Relaxed structures from a DFT study of gaseous CaO; name: calcium monoxide

They can include metastable forms and fragments. An ion may have rearranged or come apart. Learned potentials proposed many of the starting structures.

The neutral form of CaO (1 Ca and 1 O atoms, singlet), relaxed in ωB97X-D3(BJ):
2
pbc="F F F"
Ca 0.567 0.694 0.107
O -0.567 -0.694 -0.107

The cation of CaO (1 Ca and 1 O atoms, charge +1, doublet), relaxed in ωB97X-D3(BJ):
2
pbc="F F F"
Ca 0.639 0.758 0.099
O -0.639 -0.758 -0.099

The anion of CaO (1 Ca and 1 O atoms, charge -1, doublet), relaxed in ωB97X-D3(BJ):
2
pbc="F F F"
Ca 0.606 0.706 0.117
O -0.606 -0.706 -0.117
